Relaxed surfaces of KNaMn4As2Te2 (Amm2)

Miller indices refer to the conventional cell with roughly a = 5.9 Å, b = 5.9 Å, c = 14.2 Å. A slab's termination, or an adsorbate's site, needn't be the most stable one. Unless it was free, the lattice is the bulk crystal's, which may come from another functional.

A (001) slab (8 As, 4 K, 16 Mn, 4 Na and 8 Te atoms), relaxed in r2SCAN+rVV10 with the first 12 atoms held:
40
Lattice="8.3801 0 0 -0.0028 8.3801 0 0 0 29.896" pbc="T T F"
Te 0 0 12.818
Te 4.19 0 12.805
Te -0.001 4.19 12.805
Te 4.189 4.19 12.818
K 6.284 2.095 14.948
K 2.093 6.285 14.948
Na 2.094 2.095 15.391
Na 6.283 6.285 15.391
As 0 0 16.802
As 4.19 0 16.799
As -0.001 4.19 16.799
As 4.189 4.19 16.802
K 0 0 8.115
Na 4.19 0 8.637
Na -0.001 4.19 8.64
As 2.086 2.086 9.612
As 6.293 2.086 9.615
As 2.084 6.294 9.615
As 6.291 6.294 9.612
Mn 4.188 2.114 11.039
Mn 2.114 4.189 11.039
Mn 6.264 4.191 11.039
Mn 4.189 6.266 11.039
Mn 2.082 0.001 11.074
Mn 0.001 2.081 11.075
Mn 8.377 6.299 11.075
Mn 6.295 8.379 11.074
Mn 6.283 0.007 18.228
Mn 4.195 2.091 18.215
Mn 8.373 2.097 18.227
Mn 2.089 4.196 18.216
Mn 6.288 4.184 18.216
Mn 0.004 6.283 18.227
Mn 4.182 6.289 18.215
Mn 2.094 8.373 18.228
Te 2.115 2.114 19.954
Te 6.263 2.116 19.968
Te 2.114 6.264 19.968
Te 6.263 6.266 19.954
K 0 0 21.622

A (110) slab (10 As, 5 K, 20 Mn, 5 Na and 10 Te atoms), relaxed in r2SCAN+rVV10 with the first 10 atoms held:
50
Lattice="8.3801 0 0 0 14.336 0 0 0 23.9518" pbc="T T F"
Te 2.093 2.139 11.976
Te 6.283 2.152 11.976
Mn 0.004 3.908 11.975
Mn 4.182 3.908 11.977
Na 6.283 6.734 11.976
K 2.093 7.177 11.976
Mn 4.189 11.076 11.97
Mn 8.377 11.076 11.982
As 2.093 12.491 11.976
As 6.283 12.495 11.976
Te 2.084 2.172 7.637
Te 6.277 2.244 7.573
As 2.061 12.53 7.799
As 6.318 12.497 7.778
Mn 0.01 11.261 7.854
Mn 4.18 11.367 7.908
Mn 0.011 3.68 8.038
Mn 4.162 3.693 8.022
K 6.281 7.276 8.059
Na 2.093 7.191 8.692
Na 0.005 13.955 9.603
K 4.201 0.016 9.788
Mn 2.09 3.852 9.839
Mn 6.278 3.865 9.817
Te 4.179 9.305 9.827
Mn 2.082 11.122 9.849
Mn 6.293 11.112 9.846
As 4.183 5.327 9.885
As 8.377 5.326 9.886
Te 0.003 9.285 9.857
Mn 2.096 3.852 14.113
Mn 6.288 3.865 14.135
As 0.003 5.327 14.067
As 4.189 5.326 14.066
Te 0.007 9.305 14.124
Te 4.183 9.285 14.095
Mn 2.103 11.122 14.102
Mn 6.273 11.112 14.106
K 8.365 0.016 14.164
Na 4.181 13.955 14.348
Na 2.093 7.191 15.26
Mn 0.024 3.693 15.93
Mn 4.175 3.68 15.914
K 6.285 7.276 15.893
Mn 0.006 11.367 16.044
Mn 4.176 11.261 16.097
As 2.125 12.53 16.153
As 6.248 12.497 16.173
Te 2.102 2.172 16.315
Te 6.289 2.244 16.379

A (001) slab (4 As, 2 K, 8 Mn, 2 Na and 4 Te atoms), relaxed in r2SCAN+rVV10 with the first 6 atoms held:
20
Lattice="5.9266 0 0 0 5.9246 0 0 0 29.4528" pbc="T T F"
Te 2.963 0 12.375
Te 0 2.962 12.362
K 0 0 14.505
Na 2.963 2.962 14.948
As 2.963 0 16.359
As 0 2.962 16.355
Na 0 2.962 8.046
As 0 0 9.181
As 2.963 2.962 9.178
Mn 1.495 1.47 10.591
Mn 4.432 1.47 10.591
Mn 1.495 4.455 10.591
Mn 4.432 4.455 10.591
Mn 1.48 1.488 17.769
Mn 4.447 1.488 17.769
Mn 1.48 4.437 17.769
Mn 4.447 4.437 17.769
Te 0 0 19.542
Te 2.963 2.962 19.554
K 2.963 0 21.161

A (113) slab (8 As, 4 K, 16 Mn, 4 Na and 8 Te atoms), relaxed in r2SCAN+rVV10 with the first 20 atoms held:
40
Lattice="8.3801 0 0 2.0929 9.5332 0 0 0 26.592" pbc="T T F"
Mn 4.185 6.46 10.93
Mn 8.387 6.459 10.932
As 4.191 4.014 11.574
As 8.382 4.012 11.572
K 6.287 1.239 11.927
Te 2.096 7.79 12.098
Te 6.286 7.78 12.089
Na 2.097 1.572 12.219
Mn 2.095 5.082 12.502
Mn 6.288 5.074 12.511
Mn 4.198 3.696 14.083
Mn 8.376 3.698 14.081
As 4.193 1.249 14.722
As 8.383 1.252 14.724
K 4.191 8.01 15.077
Te 2.097 5.018 15.24
Te 6.287 5.027 15.248
Na 8.382 8.343 15.369
Mn 2.099 2.312 15.662
Mn 6.287 2.32 15.653
Mn 8.373 9.033 7.936
Mn 4.199 9.071 8.014
As 4.21 6.65 8.426
As 8.361 6.628 8.425
Te 4.219 0.991 8.645
Te 8.358 0.967 8.632
K 2.097 3.964 8.774
Na 6.281 4.366 9.188
Mn 2.09 7.762 9.307
Mn 6.291 7.797 9.324
Mn 4.19 0.912 17.25
Mn 8.386 0.924 17.258
Na 4.187 5.713 17.812
As 2.091 7.999 17.911
As 6.289 7.992 17.917
K 8.382 5.266 18.155
Te 6.275 2.243 18.417
Te 2.112 2.26 18.422
Mn 8.38 9.048 18.642
Mn 4.191 9.067 18.61

A (104) slab (8 As, 4 K, 16 Mn, 4 Na and 8 Te atoms), relaxed in r2SCAN+rVV10 with the first 15 atoms held:
40
Lattice="5.9266 0 0 2.9633 13.8487 0 0 0 27.4841" pbc="T T F"
Te 5.927 3.772 12.027
K 5.927 7.415 12.327
As 5.927 10.908 12.377
Mn 4.45 12.912 12.822
Mn 7.403 12.912 12.822
Te 2.963 1.244 13.571
As 2.963 8.375 13.913
Na 2.963 5.11 14.239
Mn 4.45 10.372 14.359
Mn 7.403 10.372 14.359
Te 2.963 12.551 15.093
K 5.927 2.346 15.393
As 5.927 5.839 15.443
Mn 4.45 7.843 15.889
Mn 7.403 7.843 15.889
As 5.927 4.734 7.819
Na 5.927 1.707 8.325
Mn 4.573 6.734 8.406
Mn 7.283 6.733 8.404
Te 5.929 8.972 8.552
As 2.963 2.137 9.292
K 5.926 12.442 9.404
Mn 1.509 4.161 9.768
Mn 4.417 4.161 9.767
Te 2.964 6.385 10.519
As 2.963 13.437 10.799
Mn 1.493 1.588 11.295
Mn 4.434 1.588 11.295
Na 2.961 10.113 11.311
Te 5.927 10.058 16.642
As 2.963 3.317 16.907
Na 2.963 0.181 17.162
Mn 1.46 5.28 17.475
Mn 4.467 5.28 17.475
Te 2.963 7.454 18.15
As 5.927 0.597 18.37
K 2.963 11.107 18.404
Mn 1.389 2.567 18.706
Mn 4.537 2.567 18.706
Te 5.927 4.688 19.697
